Relaxed point defects in Nb2AlCuZn2 (Cmcm)

Each is one defect in a periodic cell, named by the atoms that it adds and removes. Nearby atoms may have rearranged, and its site needn't be the most stable one. Unless it was free, the lattice is the bulk crystal's, which may come from another functional.

One Nb vacancy (Al8Cu8Nb15Zn16), relaxed in r2SCAN:
47
Lattice="-5.0333 0 8.1048 -5.0333 0 -8.1048 5.0333 -8.5961 0" pbc="T T T"
Zn -1.318 -7.833 -6.086
Cu -2.533 -5.721 -6.087
Zn -3.834 -3.51 -6.086
Cu -5.033 -1.425 -6.084
Nb 0 -5.707 -4.686
Nb -2.517 -1.416 -4.592
Al -2.522 -4.293 -4.075
Al -5.033 -0.009 -4.062
Nb -2.495 -7.18 -3.533
Nb -5.033 -2.889 -3.496
Zn -1.201 -5.083 -2.056
Zn 1.201 -5.083 -2.056
Cu 0 -7.171 -2.041
Zn -3.823 -5.086 -2.049
Cu -2.516 -2.881 -2.041
Zn -6.347 -0.787 -2.025
Zn -3.72 -0.787 -2.025
Zn -1.308 -0.793 -2.046
Nb -2.559 -7.16 -0.553
Nb 2.559 -7.16 -0.553
Nb -5.033 -2.926 -0.547
Nb 0 -2.886 -0.541
Al -2.479 -4.284 -0.017
Al 2.479 -4.284 -0.017
Al -5.033 0 -0.021
Al 0 -0.034 -0.015
Nb 0 -5.708 0.517
Nb -7.548 -1.414 0.523
Nb -2.519 -1.414 0.523
Zn -3.715 -7.833 2.018
Zn -1.31 -7.812 2.009
Zn 1.31 -7.812 2.009
Cu -2.5 -5.721 2.018
Zn -6.253 -3.495 2.009
Zn -3.814 -3.495 2.009
Zn -1.199 -3.51 2.019
Cu -5.033 -1.42 2.009
Nb 0 -5.718 3.527
Nb -2.516 -1.416 3.513
Al -2.511 -4.293 4.03
Al -5.033 -0.002 4.031
Nb -2.539 -7.18 4.572
Nb -5.033 -2.906 4.554
Cu 0 -7.183 6.062
Zn -1.21 -5.086 6.056
Cu -2.517 -2.881 6.064
Zn -3.725 -0.793 6.059

One Cu vacancy (Al8Cu7Nb16Zn16), relaxed in r2SCAN:
47
Lattice="-5.0333 0 8.1048 -5.0333 0 -8.1048 5.0333 -8.5961 0" pbc="T T T"
Zn -1.306 -7.808 -6.079
Cu -2.509 -5.719 -6.079
Zn -3.829 -3.516 -6.079
Cu -5.033 -1.419 -6.079
Nb 0 -5.689 -4.602
Nb -2.554 -1.415 -4.569
Al -2.505 -4.296 -4.064
Al 0 -8.578 -4.045
Nb -2.522 -7.19 -3.523
Nb -5.033 -2.88 -3.518
Cu 0 -7.183 -1.992
Zn -3.828 -5.091 -2.031
Zn -1.205 -5.091 -2.021
Zn 1.205 -5.091 -2.021
Cu -2.517 -2.878 -2.026
Zn -6.344 -0.781 -2.022
Zn -3.723 -0.781 -2.022
Zn -1.311 -0.781 -2.03
Nb -5.033 -2.894 -0.563
Nb -2.511 -7.19 -0.529
Nb 2.511 -7.19 -0.529
Nb 0 -2.88 -0.534
Al -5.033 -8.578 -0.008
Al -7.538 -4.296 0.011
Al -2.529 -4.296 0.011
Al -5.033 -0.086 0.051
Nb -5.033 -5.689 0.549
Nb -7.587 -1.415 0.517
Nb -2.479 -1.415 0.517
Nb 0 -5.736 0.553
Zn -3.728 -7.808 2.026
Zn -1.319 -7.835 2.026
Zn 1.319 -7.835 2.026
Cu -2.524 -5.719 2.026
Zn -1.204 -3.516 2.026
Zn -6.215 -3.372 2.026
Zn -3.852 -3.372 2.026
Nb 0 -5.736 3.5
Nb -2.479 -1.415 3.535
Al -2.529 -4.296 4.041
Al -5.033 -0.086 4.001
Nb -2.511 -7.19 4.582
Nb -5.033 -2.894 4.615
Cu 0 -7.183 6.044
Zn -1.205 -5.091 6.074
Cu -2.517 -2.878 6.079
Zn -3.723 -0.781 6.074

One Zn vacancy (Al8Cu8Nb16Zn15), relaxed in r2SCAN:
47
Lattice="-5.0333 0 8.1048 -5.0333 0 -8.1048 5.0333 -8.5961 0" pbc="T T T"
Zn -1.285 -7.799 -6.079
Cu -2.514 -5.723 -6.079
Zn -3.825 -3.518 -6.079
Cu -5.012 -1.421 -6.079
Nb 0 -5.699 -4.581
Nb -2.509 -1.438 -4.568
Al 0.083 -8.557 -4.117
Al -2.517 -4.301 -4.053
Nb -2.513 -7.184 -3.524
Nb -5.038 -2.877 -3.532
Zn -6.328 -0.776 -2.063
Cu 0.003 -7.174 -2.029
Zn -3.829 -5.079 -2.035
Zn -1.201 -5.082 -2.025
Zn 1.204 -5.079 -2.018
Cu -2.51 -2.87 -2.023
Zn -3.719 -0.785 -2.023
Zn -1.294 -0.776 -1.99
Nb -2.503 -7.18 -0.558
Nb 2.52 -7.184 -0.529
Nb -5.04 -2.886 -0.537
Nb -0.005 -2.877 -0.52
Al -0.015 -8.593 0.009
Al -2.518 -4.303 0.003
Al 2.516 -4.301 0.001
Al -4.95 -8.557 0.064
Nb -5.034 -5.699 0.528
Nb -0.007 -5.719 0.549
Nb -7.542 -1.438 0.516
Nb -2.508 -1.406 0.554
Zn -1.487 -7.852 2.026
Zn 1.306 -7.811 2.026
Cu -2.6 -5.782 2.026
Zn -6.241 -3.516 2.026
Zn -3.831 -3.513 2.026
Zn -1.206 -3.521 2.026
Cu -5.046 -1.42 2.026
Nb -0.007 -5.719 3.503
Nb -2.508 -1.406 3.499
Al -0.015 -8.593 4.044
Al -2.518 -4.303 4.049
Nb -2.503 -7.18 4.611
Nb -5.04 -2.886 4.589
Cu 0.003 -7.174 6.081
Zn -1.201 -5.082 6.078
Cu -2.51 -2.87 6.075
Zn -3.719 -0.785 6.075

One Al vacancy (Al7Cu8Nb16Zn16), relaxed in r2SCAN:
47
Lattice="-5.0333 0 8.1048 -5.0333 0 -8.1048 5.0333 -8.5961 0" pbc="T T T"
Zn -1.272 -7.851 -6.195
Cu -2.497 -5.739 -6.079
Zn -3.829 -3.512 -6.074
Cu -5.033 -1.409 -6.144
Nb 0 -5.729 -4.614
Nb -2.524 -1.409 -4.607
Al 0 -8.591 -4.084
Al -2.515 -4.298 -4.052
Nb -2.524 -7.187 -3.497
Nb -5.033 -2.88 -3.509
Cu 0 -7.174 -2.035
Zn -3.829 -5.084 -2.031
Zn -1.201 -5.077 -2.031
Zn 1.201 -5.077 -2.031
Cu -2.497 -2.857 -2.025
Zn -6.359 -0.78 -2.039
Zn -3.708 -0.78 -2.039
Zn -1.272 -0.746 -1.91
Nb -2.483 -7.161 -0.535
Nb 2.483 -7.161 -0.535
Nb -5.033 -2.88 -0.526
Nb 0 -2.891 -0.514
Al -2.517 -4.298 0
Al 2.517 -4.298 0
Al -5.033 0 0
Nb -5.033 -5.705 0.514
Nb 0 -5.716 0.526
Nb -7.517 -1.435 0.535
Nb -2.55 -1.435 0.535
Zn -3.761 -7.851 1.91
Zn -1.325 -7.816 2.039
Zn 1.325 -7.816 2.039
Cu -2.537 -5.739 2.025
Zn -6.234 -3.519 2.031
Zn -3.833 -3.519 2.031
Zn -1.205 -3.512 2.031
Cu -5.033 -1.423 2.035
Nb 0 -5.716 3.509
Nb -2.51 -1.409 3.497
Al -2.518 -4.298 4.052
Al -5.033 -0.005 4.084
Nb -2.51 -7.187 4.607
Nb -5.033 -2.867 4.614
Cu 0 -7.187 6.144
Zn -1.205 -5.084 6.074
Cu -2.537 -2.857 6.079
Zn -3.761 -0.746 6.195
